Relaxed structures from a DFT study of As on Si's site next to B on Si's site in SiO2 (P3221)

They can include metastable forms, forms that only their symmetry keeps from distorting, and reference structures, such as a clean host or a free molecule. Many lattices were held, and may come from another functional. Learned potentials proposed many of the starting structures, and made any amorphous part.

A supercell with the defect (1 As, 1 B, 96 O and 46 Si atoms), relaxed in r2SCAN:
144
Lattice="-12.2981 4.2602 0 -2.4596 -12.7805 0 7.3788 4.2602 10.8321" pbc="T T T"
Si -8.543 -6.267 0.015
Si -8.548 2.282 0.004
O -4.617 -10.275 0.629
O -2.167 -6.072 0.612
O -11.957 -5.966 0.583
O -9.527 -1.752 0.622
O -4.613 -1.754 0.622
O -11.986 2.504 0.624
O -7.087 2.548 0.631
O -7.083 -6.067 0.658
O -4.612 -6.872 1.068
O -2.152 -11.047 1.19
O -9.56 -6.751 1.184
O -11.982 -2.494 1.173
O -7.071 -2.505 1.166
O -2.149 -2.475 1.156
O -9.535 1.763 1.173
O -4.622 1.789 1.157
Si -3.659 -10.761 1.82
Si -6.028 -6.582 1.776
Si -11.005 -6.496 1.832
Si -1.163 -6.53 1.782
Si -8.536 -2.26 1.794
Si -3.614 -2.249 1.792
Si -11.004 1.992 1.803
Si -6.088 2.015 1.789
O -11.595 -7.86 2.432
O -1.653 -7.923 2.446
O -9.071 -3.643 2.429
O -4.123 -3.628 2.446
O 0.766 -3.65 2.44
O -6.622 0.621 2.394
O -6.557 -7.947 2.468
O -1.689 0.635 2.464
O -5.929 -5.448 2.93
O -3.57 -1.122 2.949
O -3.546 -9.645 2.968
O -10.971 -5.353 2.968
O -1.108 -5.41 2.952
O -8.475 -1.148 2.965
O 1.352 -1.147 2.969
O -6.024 3.116 2.97
Si -7.534 -8.532 3.617
Si -2.602 -8.505 3.615
Si -5.058 -4.267 3.598
Si -0.178 -4.264 3.604
Si -9.994 -4.228 3.619
Si -7.528 0.002 3.584
Si -2.648 0.013 3.619
Si -10.02 4.258 3.623
O -8.473 -7.361 4.21
O -3.541 -7.358 4.244
O -6.023 -3.145 4.246
O -1.123 -3.11 4.226
O -8.456 1.147 4.234
O -10.869 -3.062 4.297
O 1.34 1.132 4.279
O -3.59 1.154 4.255
O -6.559 -0.615 4.719
O -9.041 3.644 4.75
O -1.68 -9.133 4.782
O -9.059 -4.88 4.759
O -4.128 -4.86 4.784
O 0.751 -4.853 4.789
O -1.718 -0.612 4.782
O -4.203 3.628 4.829
Si -8.534 -6.264 5.394
Si -3.609 -6.247 5.418
Si -6.077 -1.999 5.394
Si -1.177 -1.999 5.4
Si -8.537 2.253 5.411
Si 1.29 2.264 5.435
Si 1.33 -6.202 5.465
Si -3.687 2.233 5.461
O -7.071 -6.032 6.033
O -4.608 -1.775 6.032
O 0.286 -1.749 6.021
O -2.149 -6.017 6.059
O -9.541 -1.632 6.148
O -7.099 2.478 6.093
O -2.217 2.476 6.086
O 2.756 2.492 6.062
O 2.725 -2.511 6.539
O -4.613 -6.759 6.581
O 0.314 -6.744 6.604
O -7.087 -2.45 6.564
O -2.156 -2.51 6.584
O -4.676 1.686 6.614
O 0.275 1.786 6.596
O -7.071 6.006 6.556
Si -6.084 -6.542 7.206
Si -1.154 -6.525 7.229
Si -3.619 -2.259 7.21
Si 1.279 -2.258 7.194
Si -1.188 2.002 7.237
Si 3.778 2.002 7.218
Si -8.494 -2.125 7.297
Si -6.141 1.92 7.285
O 0.724 -3.628 7.841
O -1.688 -7.914 7.855
O 3.265 -7.795 7.895
O -4.147 -3.642 7.865
O -6.697 0.559 7.914
O -1.675 0.606 7.882
O 3.257 0.629 7.878
O -4.154 4.862 7.852
O 1.35 -1.127 8.343
O -6.026 -5.413 8.374
O -1.114 -5.414 8.405
O -3.556 -1.155 8.392
O -6.024 3.087 8.408
O -1.129 3.133 8.392
O 3.878 3.15 8.35
O 3.954 -5.327 8.492
B -7.62 0.091 8.893
Si 2.33 -8.477 9.013
Si -5.086 -4.275 9.003
Si -0.181 -4.252 9.023
Si -2.621 -0.006 9.038
Si 2.315 -0.025 9.02
Si -5.094 4.245 9.02
Si -0.171 4.266 9.024
O 3.889 -3.181 9.537
O -6.096 -3.103 9.585
O 1.353 -7.373 9.673
O -1.13 -3.125 9.681
O -3.556 1.142 9.67
O 1.383 1.12 9.677
O -6.016 5.413 9.651
O -1.087 5.438 9.659
O 0.777 -4.853 10.179
O -4.198 -4.849 10.218
O 3.236 -0.701 10.155
O -1.691 -0.621 10.212
O -6.612 -0.402 10.184
O 0.761 3.631 10.181
O -4.144 3.655 10.191
O 5.722 3.669 10.178
Si 3.79 -2.117 10.726
Si 1.295 -6.238 10.817
As -6.134 -1.867 10.754
Si -3.617 2.27 10.828
Si 1.303 2.252 10.824
Si 6.226 2.274 10.813
